Relaxed point defects in VGa2O4 (P4122)

Each is one defect in a periodic cell, named by the atoms that it adds and removes. Nearby atoms may have rearranged, and its site needn't be the most stable one. Unless it was free, the lattice is the bulk crystal's, which may come from another functional.

One V vacancy (Ga32O64V15, net moment 1 μB), relaxed in r2SCAN+U:
111
Lattice="5.9364 5.9364 -8.2777 5.9364 -5.9364 -8.2777 -5.9364 -5.9364 -8.2777" pbc="T T T"
V 4.579 -5.905 -22.794
O 5.826 -4.448 -22.575
Ga 7.46 -4.407 -21.704
Ga 2.958 -7.39 -20.659
O 4.354 -5.968 -20.721
Ga 4.398 -4.39 -19.682
O 2.875 -7.487 -18.702
O 5.957 -4.362 -18.667
O 8.819 -1.555 -18.685
Ga 7.362 -2.964 -18.604
O 5.954 -1.576 -18.557
O 2.878 -4.374 -18.544
Ga 4.374 -1.515 -17.569
Ga 10.326 -1.528 -17.536
O 1.623 -8.95 -16.632
O 4.362 -5.906 -16.59
O 1.558 -3.071 -16.638
O 7.502 -3.058 -16.616
O 1.584 -5.892 -16.492
V 0.001 -4.524 -16.539
Ga 2.975 -4.508 -16.547
V 5.937 -4.521 -16.539
O 4.372 -3.058 -16.462
O 10.259 -0.035 -16.444
Ga 1.561 -7.484 -15.52
Ga 1.548 -1.528 -15.542
Ga 7.5 -1.515 -15.509
O 3.077 -4.375 -14.557
Ga -1.366 -8.915 -14.549
O -0.007 -7.522 -14.513
V -1.405 -5.938 -14.467
V 4.534 -5.939 -14.474
Ga -1.428 -2.977 -14.459
Ga 4.513 -2.964 -14.474
O 5.921 -1.576 -14.521
O -0.031 -1.536 -14.528
V 4.523 0.001 -14.474
O 3.079 -7.495 -14.381
O 5.918 -4.362 -14.412
O -0.023 -4.343 -14.42
O 3.056 -1.555 -14.393
O 9.057 -1.506 -14.379
Ga 7.5 1.533 -13.452
Ga 1.555 -4.394 -13.433
Ga 7.477 -4.39 -13.396
O -1.559 -8.794 -12.495
O -1.558 -2.877 -12.481
O 4.379 -2.872 -12.488
Ga -2.956 -7.39 -12.419
Ga 2.969 -7.371 -12.403
V 0 -7.346 -12.399
O -1.584 -5.969 -12.351
O 1.584 -5.967 -12.446
O 4.362 -5.981 -12.363
V 0.002 -1.422 -12.398
Ga 2.969 -1.435 -12.397
V 5.938 -1.41 -12.401
O 1.577 -0.045 -12.437
O 4.354 -0.031 -12.354
O 7.522 -0.033 -12.449
O 1.559 -8.808 -12.312
O 1.557 -2.873 -12.31
O 7.497 -2.857 -12.306
Ga 4.415 -4.407 -11.373
Ga 4.383 1.542 -11.367
Ga -1.562 -4.403 -11.349
O 6.049 -4.448 -10.503
O -3.119 -7.442 -10.421
O 0.025 -4.36 -10.381
O 2.859 -1.559 -10.419
O 5.961 1.593 -10.38
V 1.415 -5.935 -10.326
O 2.898 -4.392 -10.252
Ga 1.43 -2.972 -10.319
Ga 7.304 -2.979 -10.251
O 0.02 -1.582 -10.289
O 5.945 -1.586 -10.287
V 1.404 -0.003 -10.326
V 7.343 -0.002 -10.333
Ga 7.366 2.959 -10.341
O 5.969 4.4 -10.273
O -3.107 -4.407 -10.248
O 2.861 1.562 -10.243
Ga -1.554 -1.558 -9.287
Ga 4.377 -1.548 -9.28
O -4.321 -5.972 -8.357
O 1.553 -3.08 -8.351
O -1.597 -5.886 -8.304
V 0.001 -4.532 -8.261
Ga 3.061 -4.484 -8.288
O 4.354 0.045 -8.308
Ga 2.963 1.428 -8.254
O 1.598 -5.886 -8.218
Ga -3.059 -4.484 -8.234
O -1.551 -3.08 -8.171
O 4.315 -3.014 -8.168
O 1.576 0.03 -8.21
O 4.38 2.866 -8.163
Ga 1.556 -1.558 -7.236
O -2.896 -4.392 -6.27
O 3.109 -4.407 -6.274
O 3.06 1.563 -6.257
Ga -1.429 -2.972 -6.203
O -0.018 -1.582 -6.233
O -0.023 -4.36 -6.142
O 3.063 -1.55 -6.099
O -1.555 -2.873 -4.212
V -0.001 -1.423 -4.125
O 1.583 -0.031 -4.08
O 1.559 -2.877 -4.042
V 1.359 0.031 -2.007
